Relaxed structures: amorphous Co41B24Zr20Fe15

A learned potential made each cell by melting and quenching, and DFT then relaxed it at 0 K.

A cell of the glass, with its volume free (B24Co40Fe15Zr20), relaxed in r2SCAN:
99
Lattice="10.5624 0 0 0 10.5624 0 0 0 10.5624" pbc="T T T"
Co 6.467 6.085 0
Fe 1.263 10.267 0.238
Co 2.905 3.252 0.263
Zr 6.952 8.667 0.348
B 8.255 0.442 0.626
Zr 0.078 3.477 0.681
B 2.463 5.158 0.734
Fe 6.063 3.476 0.767
B 1.982 8.226 0.883
Co 6.256 0.745 1.027
Co 10.081 0.989 1.248
Co 0.955 6.407 1.185
Co 7.973 4.722 1.486
Zr 4.095 6.957 1.476
Co 8.658 7.241 1.609
Fe 4.381 2.037 1.731
Co 0.151 8.731 1.677
Zr 3.746 9.988 1.738
Co 1.921 1.587 1.787
B 5.902 5.19 1.8
B 6.718 6.676 1.914
Co 3.972 4.43 2.036
B 9.789 5.534 1.991
Fe 8.191 2.318 2.191
B 0.995 10.455 2.402
Co 8.304 10.455 2.721
B 9.378 4.018 2.89
B 8.957 8.539 3.059
Co 5.995 0.776 3.34
Zr 1.293 4.947 3.277
Zr 6.29 8.687 3.278
Co 10.318 7.091 3.446
Zr 5.99 3.387 3.599
Co 5.552 6.047 3.606
Co 2.903 2.714 3.665
Zr 1.959 8.255 3.651
Zr 10.473 2.011 3.927
Co 10.39 9.701 3.857
Fe 2.18 0.381 3.99
Zr 8.144 5.967 3.952
B 7.858 1.613 4.192
B 4.012 9.776 4.263
Co 3.697 4.866 4.433
Co 4.139 7.832 4.503
Co 4.263 1.145 4.742
B 7.219 0.071 4.761
B 8.941 0.256 4.824
Co 8.41 3.47 4.984
Co 8.364 8.835 5.048
Co 1.703 3.688 5.533
B 4.594 6.225 5.537
Fe 6.361 7.221 5.485
Co 10.196 5.14 5.56
Fe 5.69 9.766 5.654
Co 6.371 1.895 5.778
Fe 10.429 7.536 5.759
B 8.832 1.656 5.919
Fe 4.139 3.196 6.046
Co 2.929 9.678 6.024
Fe 2.203 1.55 6.055
Zr 0.201 10.372 6.299
Zr 6.369 4.75 6.392
Zr 2.309 5.938 6.484
Fe 10.33 2.993 6.733
Co 8.284 6.728 6.726
B 7.08 8.572 6.716
Co 7.853 0.009 6.785
Zr 4.433 8.008 7.345
Zr 4.529 0.72 7.507
Co 8.836 4.612 7.503
Co 1.498 8.342 7.513
Co 7.816 2.319 7.666
B 5.534 2.996 7.779
Co 0.123 6.227 7.82
B 6.397 9.589 7.894
Zr 9.016 8.654 8.189
Co 1.92 0.484 8.339
Zr 2.167 3.06 8.307
B 7.265 5.798 8.448
Co 6.564 7.541 8.524
B 10.469 4.074 8.715
B 0.625 9.612 8.856
Zr 9.972 1.209 9.023
Co 6.898 4.006 9.046
Fe 7.263 0.426 9.197
B 8.943 3.489 9.171
Zr 4.554 5.016 9.272
Fe 2.725 6.94 9.536
Fe 2.917 9.203 9.48
Fe 5.425 2.069 9.628
Co 1.4 5.167 9.573
Co 5.191 9.738 9.563
B 4.942 7.481 9.749
Co 0.609 7.88 9.841
Zr 9.204 5.931 9.973
Co 3.489 0.941 10.226
B 1.591 1.674 10.259
Co 7.984 2.364 10.459
Co 9.444 9.496 10.518

A cell of the glass, with its volume free (B24Co42Fe15Zr20), relaxed in r2SCAN:
101
Lattice="10.5994 0 0 0 10.5994 0 0 0 10.5994" pbc="T T T"
Co 6.264 2.214 0.134
Co 1.677 4.11 0.102
B 5.707 6.994 0.105
Co 1.996 10.032 0.217
Zr 8.887 1.761 0.45
Co 8.233 4.385 0.467
Zr 3.032 6.658 0.462
Co 2.789 1.855 0.823
Co 4.296 3.787 0.901
Zr 7.517 8.947 0.883
B 0.407 0.478 0.967
B 5.206 5.647 1.077
B 8.837 6.952 1.216
B 10.071 4.049 1.338
Co 0.656 2.454 1.684
Co 6.956 6.315 1.705
Zr 0.366 8.358 1.688
B 3.388 0.28 1.85
Co 0.797 5.739 1.858
Co 4.961 7.688 1.888
Co 6.988 0.751 1.985
Co 3.075 8.974 2.145
Co 4.819 1.563 2.256
Fe 2.524 4.353 2.267
Zr 6.593 3.646 2.422
Co 1.562 0.292 2.544
Co 9.047 5.436 2.546
Co 5.459 9.727 2.728
Co 8.992 2.85 2.791
B 4.208 3.312 2.943
Co 4.684 5.496 2.948
Zr 9.517 0.22 2.982
Co 8.57 7.747 3.191
B 7.347 9.368 3.319
B 0.673 1.833 3.637
Co 2.601 2.249 3.566
B 10.44 6.671 3.582
B 7.449 5.823 3.673
Zr 2.491 7.068 3.654
B 1.502 9.331 3.743
Zr 0.33 4.262 3.91
Co 6.175 7.411 3.913
Zr 3.7 10.461 4.283
B 8.589 9.333 4.499
Co 4.948 2.476 4.656
Fe 10.488 8.423 4.69
Fe 8.194 3.872 4.756
Zr 6.803 0.653 4.864
Zr 3.324 4.439 4.941
B 4.612 6.518 4.85
Co 9.788 2.02 5.007
Co 6.105 4.998 4.976
Fe 1.091 0.31 5.091
Co 9.023 6.135 5.121
B 1.27 2.478 5.27
Co 4.844 8.538 5.506
B 6.391 3.066 5.79
Fe 0.809 6.16 5.764
Fe 7.65 8.187 5.764
Fe 2.059 8.789 5.839
Fe 9.463 10.478 6.066
Co 8.093 2.148 6.534
Co 3.12 6.691 6.482
Zr 3.2 1.619 6.597
Co 4.776 3.906 6.933
Fe 2.078 4.032 6.968
Co 0.046 7.825 7.018
Co 0.678 1.785 7.113
Zr 9.944 3.917 7.061
Zr 5.774 6.659 7.051
Fe 7.268 4.367 7.159
Co 6.14 9.655 7.203
B 7.702 0.347 7.279
Fe 8.76 6.303 7.544
Co 3.859 9.307 7.577
B 2.23 7.99 7.909
Zr 5.782 1.803 7.994
B 3.726 5.243 7.973
Zr 1.043 10.102 8.038
Zr 8.583 8.84 8.333
Fe 9.338 1.065 8.407
B 1.251 3.17 8.591
Zr 1.28 5.763 8.566
Co 3.853 7.115 8.806
Co 7.893 2.934 8.975
Co 3.245 3.402 8.997
Co 3.147 0.912 9.056
B 8.56 4.832 9.092
Fe 5.927 8.273 9.134
B 2.743 8.832 9.376
Co 7.275 0.216 9.491
Co 0.72 8.043 9.539
Zr 5.767 4.681 9.553
Fe 0.919 1.58 9.849
Co 10.207 3.605 9.784
Fe 7.779 6.645 9.856
B 4.397 2.22 10.162
Co 9.94 10.011 10.281
B 9.451 7.875 10.437
Zr 4.726 10.228 10.501
Co 10.105 5.943 10.553

A cell of the glass, with its volume free (B24Co40Fe15Zr20), relaxed in r2SCAN:
99
Lattice="10.5465 0 0 0 10.5465 0 0 0 10.5465" pbc="T T T"
Co 10.158 6.648 0.014
Fe 0.059 0.964 0.1
Co 6.539 1.711 0.38
Co 3.253 7.52 0.488
Fe 2.435 0.612 0.623
Co 9.816 9.283 0.617
Fe 4.333 5.331 0.689
Fe 10.197 3.159 0.902
Zr 1.529 5.082 0.855
Zr 7.318 4.23 0.969
Fe 8.237 6.824 1.102
Zr 7.056 9.381 1.075
Co 4.682 0.119 1.226
B 4.687 8.565 1.296
Zr 4.102 2.692 1.403
B 9.621 5.019 1.413
Co 1.038 7.889 1.588
Co 1.49 2.352 2.024
B 10.297 6.417 2.081
Co 2.872 9.298 2.124
B 6.217 0.883 2.197
Zr 8.69 1.373 2.209
Zr 0.761 0.006 2.65
Zr 6.187 6.782 2.617
B 3.125 0.715 2.735
Co 5.093 4.513 2.841
Co 6.584 2.641 3.007
Zr 3.344 6.919 3.02
Co 2.721 4.413 3.152
Co 8.709 5.769 3.208
Co 5.097 9.253 3.171
Zr 9.22 8.305 3.369
B 1.416 8.355 3.511
Zr 10.319 3.884 3.622
Co 0.905 6.425 3.683
Co 7.18 0.017 3.774
Fe 4.875 1.164 3.783
B 6.75 8.65 4.121
Co 7.028 4.561 4.416
Zr 2.281 2.374 4.569
Co 8.261 2.489 4.791
B 6.011 2.728 4.949
B 1.851 5.012 4.876
Zr 3.021 9.791 4.944
Fe 7.485 6.799 5.012
B 5.574 10.009 5.013
Co 0.493 8.491 5.243
Zr 4.464 4.9 5.332
Zr 9.503 0.161 5.358
Co 2.593 7.123 5.443
Fe 5.017 7.857 5.356
Co 6.769 0.965 5.876
B 10.115 2.515 5.935
Fe 0.315 6.17 5.92
Co 4.556 1.499 5.966
Co 7.127 9.07 6.06
Co 0.935 3.835 6.394
B 1.107 9.822 6.485
Zr 8.64 4.535 6.571
Co 1.007 1.238 6.77
Co 6.152 3.354 6.871
Fe 6.325 6.172 6.929
Co 2.458 5.464 7
Co 4.981 9.965 7.088
Co 8.549 1.831 7.22
Zr 8.912 7.604 7.244
B 7.824 10.521 7.348
B 5.908 8.15 7.429
Co 4.001 7.511 7.473
Fe 1.436 7.928 7.582
Zr 3.147 2.621 7.685
Fe 2.702 10.083 7.914
Fe 4.569 5.029 8.092
Co 6.201 1.306 8.222
B 6.676 4.751 8.432
Co 0.374 5.751 8.387
Zr 10.195 10.163 8.384
Co 6.854 9.368 8.635
Zr 10.441 2.931 8.68
B 1.871 4.413 8.822
Co 7.664 3.105 9.002
B 1.695 0.982 9.102
Co 8.325 5.64 9.057
B 2.891 8.135 9.099
Co 2.893 6.097 9.209
B 10.537 7.919 9.165
Fe 5.356 3.347 9.472
Fe 8.138 0.614 9.588
Co 4.075 1.13 9.578
Zr 5.956 6.926 9.747
Co 8.479 8.138 9.691
Co 4.483 9.22 9.659
B 3.356 4.142 9.792
B 5.85 0.13 9.866
B 1.446 7.289 9.988
Co 1.97 2.713 10.143
Co 1.551 9.352 10.066
B 9.631 4.752 10.217
B 8.69 2.296 10.51

A cell of the glass, with its volume free (B24Co42Fe15Zr20), relaxed in r2SCAN:
101
Lattice="10.6232 0 0 0 10.6232 0 0 0 10.6232" pbc="T T T"
Co 0.321 0.354 0.175
Co 5.534 5.795 0.151
Co 9.794 7.638 0.16
Zr 6.899 9.222 0.455
Co 3.449 1.229 0.589
Co 7.575 6.879 0.561
Co 4.517 7.949 0.649
B 8.721 3.312 0.736
B 5.354 3.983 0.802
Fe 8.829 0.799 1.088
B 4.016 2.969 1.243
Zr 2.406 4.896 1.222
Zr 2.196 9.267 1.202
Co 0.078 2.727 1.317
B 1.619 1.168 1.418
Co 7.22 4.46 1.422
Zr 6.483 1.815 1.641
Zr 9.624 5.551 1.621
Co 4.794 10.386 1.644
Zr 9.458 8.954 2.243
Co 3.869 6.751 2.437
Co 2.386 2.622 2.461
Co 0.901 7.133 2.512
Co 4.999 3.909 2.725
Fe 0.121 0.878 2.791
B 4.29 1.984 2.76
Co 8.677 2.814 2.762
Zr 6.649 6.69 2.952
B 8.566 0.802 3.197
B 6.886 3.896 3.234
Fe 4.777 8.801 3.197
Fe 7.083 9.974 3.156
B 2.297 6.206 3.497
Zr 2.794 0.272 3.72
Zr 0.44 4.179 3.693
Co 5.246 0.556 3.916
Co 9.421 6.817 4.044
Co 3.209 4.639 4.124
Co 2.681 8.227 4.141
Co 8.351 4.714 4.213
B 9.602 1.693 4.325
B 8.223 8.397 4.349
Co 1.109 2.054 4.762
Co 3.853 2.563 4.839
Co 5.917 4.478 4.939
Zr 7.036 2.032 4.983
Zr 0.267 8.62 4.964
Co 8.895 10.436 4.974
Co 1.223 6.281 5.093
Zr 4.305 6.537 5.349
Co 7.303 6.624 5.377
B 10.489 0.834 5.651
Zr 6.287 9.274 5.69
Fe 9.569 3.102 5.858
B 4.218 4.178 5.998
B 7.642 4.368 5.994
Co 1.783 10.407 5.967
B 2.558 1.618 6.089
Fe 3.658 9.136 6.08
Fe 4.543 0.875 6.34
Co 8.666 8.371 6.372
Zr 1.743 4.182 6.476
Zr 9.646 5.882 6.651
B 8.256 10.187 6.982
Co 5.558 3.121 7.146
Co 0.878 1.678 7.231
Co 6.492 5.482 7.21
Co 10.345 10.029 7.216
Co 6.736 0.891 7.321
Fe 9.079 1.362 7.414
B 7.369 7.234 7.369
Co 3.324 2.653 7.648
Zr 2.005 7.196 7.603
B 10.327 8.082 7.559
Co 4.043 5.086 7.739
Fe 7.762 3.275 7.758
B 5.148 10.196 7.881
Fe 10.144 3.544 8.2
Co 6.949 9.293 8.298
Zr 2.634 10.458 8.397
Zr 5.141 7.54 8.467
B 0.164 0.669 8.809
B 10.49 6.956 8.846
Co 8.676 7.889 8.794
B 2.525 4.685 8.904
B 5.633 4.823 8.873
Co 4.86 1.527 9.001
Fe 0.643 5.219 9.367
Zr 8.227 5.348 9.427
Fe 0.558 9.019 9.364
Fe 9.038 10.179 9.47
Fe 7.086 0.986 9.587
B 3.007 8.312 9.683
Co 9.242 2.095 9.799
Zr 1.603 2.539 9.757
Co 3.407 6.24 9.849
Co 6.545 3.28 9.873
Co 4.12 3.729 9.88
Co 4.696 9.931 9.915
B 10.163 3.882 10.375
Fe 1.384 7.117 10.599
